Relaxed structures: Fm-3m BaSe(100) on R-3m RbLuS2(0001)

6 cells of BaSe(100) on 10 of RbLuS2(0001), with [03-1] along [5-1-40]; the film is strained by +3.5% and −0.4% in the plane and −0.2% along its normal. The learned potential PET-MAD placed the film on the substrate, for up to three pairs of terminations. DFT then relaxed up to 6 Å on each side of the interface, with the rest of the substrate held and the rest of the film rigid, and the same atoms of each slab alone.

The interface (36 Ba, 30 Lu, 30 Rb, 60 S and 36 Se atoms), relaxed in r2SCAN+rVV10:
192
Lattice="-1.9743 -10.2587 0 11.8458 -6.8392 0 0 0 56" pbc="T T F"
Rb 1.953 -10.271 7.169
Rb 9.85 -10.271 7.169
Rb -0.021 -6.851 7.169
Rb 7.876 -6.851 7.169
Rb 5.902 -3.432 7.169
S 9.862 -14.821 9.248
S 3.946 -11.398 9.238
S 7.888 -11.401 9.248
S 1.972 -7.978 9.238
S 5.913 -7.981 9.248
S 9.869 -7.978 9.238
S -0.002 -4.559 9.238
S 3.939 -4.562 9.248
S 7.895 -4.559 9.238
S 1.965 -1.142 9.248
Lu 7.904 -15.954 10.681
Lu 5.93 -12.534 10.681
Lu 9.847 -12.549 10.702
Lu -0.024 -9.129 10.702
Lu 3.956 -9.114 10.681
Lu 7.873 -9.129 10.702
Lu 1.981 -5.695 10.681
Lu 5.899 -5.71 10.702
Lu 0.007 -2.275 10.681
Lu 3.924 -2.29 10.702
S 3.952 -13.674 12.148
S 7.885 -13.683 12.149
S 1.977 -10.255 12.148
S 5.911 -10.263 12.149
S 9.875 -10.255 12.148
S 0.003 -6.835 12.148
S 3.937 -6.843 12.149
S 7.9 -6.835 12.148
S 11.834 -6.843 12.149
S 1.962 -3.424 12.149
Rb 9.871 -14.818 14.467
Rb 3.949 -11.399 14.467
Rb 7.897 -11.399 14.467
Rb 1.974 -7.979 14.467
Rb 5.923 -7.979 14.467
Rb 9.871 -7.979 14.467
Rb 0 -4.559 14.467
Rb 3.949 -4.559 14.467
Rb 7.897 -4.559 14.467
Rb 1.974 -1.14 14.467
S 5.923 -12.538 16.826
S 9.871 -12.538 16.826
S 0 -9.119 16.826
S 3.949 -9.119 16.826
S 7.897 -9.119 16.826
S 1.974 -5.699 16.826
S 5.923 -5.699 16.826
S 9.871 -5.699 16.826
S 0 -2.28 16.826
S 3.949 -2.28 16.826
Lu 7.897 -13.678 18.268
Lu 1.974 -10.259 18.268
Lu 5.923 -10.259 18.268
Lu 9.871 -10.259 18.268
Lu 0 -6.839 18.268
Lu 3.949 -6.839 18.268
Lu 7.897 -6.839 18.268
Lu 1.974 -3.42 18.268
Lu 5.923 -3.42 18.268
Lu 0 0 18.268
S 9.871 -14.818 19.709
S 3.949 -11.399 19.709
S 7.897 -11.399 19.709
S 1.974 -7.979 19.709
S 5.923 -7.979 19.709
S 9.871 -7.979 19.709
S 0 -4.559 19.709
S 3.949 -4.559 19.709
S 7.897 -4.559 19.709
S 1.974 -1.14 19.709
Rb 5.923 -12.538 22.068
Rb 9.871 -12.538 22.068
Rb 0 -9.119 22.068
Rb 3.949 -9.119 22.068
Rb 7.897 -9.119 22.068
Rb 1.974 -5.699 22.068
Rb 5.923 -5.699 22.068
Rb 9.871 -5.699 22.068
Rb 0 -2.28 22.068
Rb 3.949 -2.28 22.068
S 7.894 -13.686 24.404
S 1.958 -10.27 24.43
S 5.915 -10.258 24.398
S 9.868 -10.252 24.414
S -0.009 -6.842 24.412
S 3.95 -6.825 24.405
S 7.897 -6.835 24.428
S 1.98 -3.405 24.424
S 5.917 -3.422 24.439
S 0.004 -0.006 24.424
Lu 7.871 -11.408 25.829
Lu 1.99 -7.966 25.848
Lu 5.891 -7.989 25.847
Lu 0.019 -4.547 25.845
Lu 5.942 -14.806 25.857
Lu 9.857 -14.831 25.85
Lu 3.959 -11.381 25.86
Lu 9.891 -7.971 25.857
Lu 3.921 -4.568 25.874
Lu 1.95 -1.151 25.892
S 9.845 -12.542 27.245
S 7.918 -15.946 27.321
S 5.948 -12.519 27.304
S -0.012 -9.11 27.291
S 3.955 -9.106 27.284
S 7.868 -9.13 27.26
S 1.973 -5.696 27.284
S 5.911 -5.719 27.292
S -0.012 -2.29 27.329
S 3.939 -2.279 27.316
Rb 9.76 -10.296 29.291
Rb 1.981 -10.223 29.337
Rb 7.931 -6.866 29.293
Rb -0.066 -6.778 29.283
Rb 5.976 -3.451 29.294
Ba 8.508 -15.908 32.321
Ba 7.061 -11.399 32.333
Se 5.457 -14.298 32.444
Se 10.121 -13.014 32.429
Se 8.776 -8.532 32.4
Se -0.377 -10.753 32.505
Se 4.096 -9.721 32.494
Ba 5.697 -6.859 32.468
Se 2.84 -5.112 32.54
Ba -0.01 -3.343 32.486
Ba 2.461 -12.543 32.61
Ba 1.236 -7.935 32.638
Se 8.445 -15.927 35.649
Ba 5.501 -14.248 35.694
Ba 10.052 -13.057 35.691
Se 7.112 -11.377 35.651
Ba -0.472 -10.783 35.744
Ba 4.182 -9.686 35.739
Ba 8.764 -8.52 35.663
Se 5.796 -6.827 35.701
Se -0.114 -3.381 35.71
Se 2.513 -12.52 35.763
Se 1.195 -7.946 35.775
Ba 2.844 -5.103 35.768
Ba 8.437 -15.93 39.016
Se 5.476 -14.22 39.016
Se 10.082 -13.08 39.016
Ba 2.514 -12.51 39.016
Ba 7.121 -11.37 39.016
Se -0.447 -10.8 39.016
Se 4.159 -9.661 39.016
Se 8.766 -8.521 39.016
Ba 1.198 -7.951 39.016
Ba 5.805 -6.811 39.016
Se 2.843 -5.101 39.016
Ba -0.118 -3.392 39.016
Se 8.437 -15.93 42.312
Ba 5.476 -14.22 42.312
Ba 10.082 -13.08 42.312
Se 2.514 -12.51 42.312
Se 7.121 -11.37 42.312
Ba -0.447 -10.8 42.312
Ba 4.159 -9.661 42.312
Ba 8.766 -8.521 42.312
Se 1.198 -7.951 42.312
Se 5.805 -6.811 42.312
Ba 2.843 -5.101 42.312
Se -0.118 -3.392 42.312
Ba 8.441 -15.93 45.618
Se 5.473 -14.217 45.612
Se 10.08 -13.077 45.612
Ba 2.518 -12.511 45.618
Ba 7.124 -11.371 45.618
Se -0.449 -10.797 45.612
Se 4.157 -9.657 45.612
Se 8.764 -8.518 45.612
Ba 1.202 -7.951 45.618
Ba 5.808 -6.811 45.618
Se 2.841 -5.098 45.612
Ba -0.115 -3.392 45.618
Ba 5.476 -14.224 48.828
Ba 10.083 -13.084 48.828
Ba -0.447 -10.804 48.828
Ba 4.16 -9.664 48.828
Ba 8.766 -8.525 48.828
Ba 2.844 -5.105 48.828
Se 8.436 -15.932 48.855
Se 2.513 -12.512 48.855
Se 7.12 -11.372 48.855
Se 1.197 -7.953 48.855
Se 5.804 -6.813 48.855
Se -0.119 -3.393 48.855

The strained slab of Fm-3m BaSe(100) alone (36 Ba and 36 Se atoms), relaxed in r2SCAN+rVV10:
72
Lattice="-1.9743 -10.2587 0 11.8458 -6.8392 0 0 0 30.24" pbc="T T F"
Se 5.468 -14.225 6.93
Se 10.075 -13.085 6.93
Se -0.455 -10.805 6.93
Se 4.152 -9.665 6.93
Se 8.758 -8.525 6.93
Se 2.835 -5.106 6.93
Ba 8.431 -15.937 6.956
Ba 2.508 -12.517 6.956
Ba 7.115 -11.378 6.956
Ba 1.192 -7.958 6.956
Ba 5.799 -6.818 6.956
Ba -0.124 -3.399 6.956
Se 8.428 -15.931 10.172
Ba 5.469 -14.224 10.166
Ba 10.076 -13.084 10.166
Se 2.505 -12.511 10.172
Se 7.112 -11.372 10.172
Ba -0.454 -10.804 10.166
Ba 4.153 -9.664 10.166
Ba 8.759 -8.524 10.166
Se 1.189 -7.952 10.172
Se 5.796 -6.812 10.172
Ba 2.836 -5.105 10.166
Se -0.127 -3.393 10.172
Ba 8.43 -15.932 13.471
Se 5.469 -14.223 13.471
Se 10.076 -13.083 13.471
Ba 2.507 -12.513 13.471
Ba 7.114 -11.373 13.471
Se -0.454 -10.803 13.471
Se 4.153 -9.663 13.471
Se 8.759 -8.523 13.471
Ba 1.191 -7.953 13.471
Ba 5.798 -6.814 13.471
Se 2.836 -5.104 13.471
Ba -0.125 -3.394 13.471
Se 8.43 -15.932 16.767
Ba 5.469 -14.223 16.767
Ba 10.076 -13.083 16.767
Se 2.507 -12.513 16.767
Se 7.114 -11.373 16.767
Ba -0.454 -10.803 16.767
Ba 4.153 -9.663 16.767
Ba 8.759 -8.523 16.767
Se 1.191 -7.953 16.767
Se 5.798 -6.814 16.767
Ba 2.836 -5.104 16.767
Se -0.125 -3.394 16.767
Ba 8.434 -15.933 20.073
Se 5.467 -14.219 20.067
Se 10.073 -13.08 20.067
Ba 2.511 -12.513 20.073
Ba 7.118 -11.373 20.073
Se -0.456 -10.8 20.067
Se 4.151 -9.66 20.067
Se 8.757 -8.52 20.067
Ba 1.195 -7.954 20.073
Ba 5.802 -6.814 20.073
Se 2.834 -5.101 20.067
Ba -0.121 -3.394 20.073
Se 8.429 -15.934 23.31
Ba 5.469 -14.226 23.283
Ba 10.076 -13.087 23.283
Se 2.506 -12.515 23.31
Se 7.113 -11.375 23.31
Ba -0.454 -10.807 23.283
Ba 4.153 -9.667 23.283
Ba 8.76 -8.527 23.283
Se 1.19 -7.955 23.31
Se 5.797 -6.815 23.31
Ba 2.837 -5.108 23.283
Se -0.126 -3.396 23.31
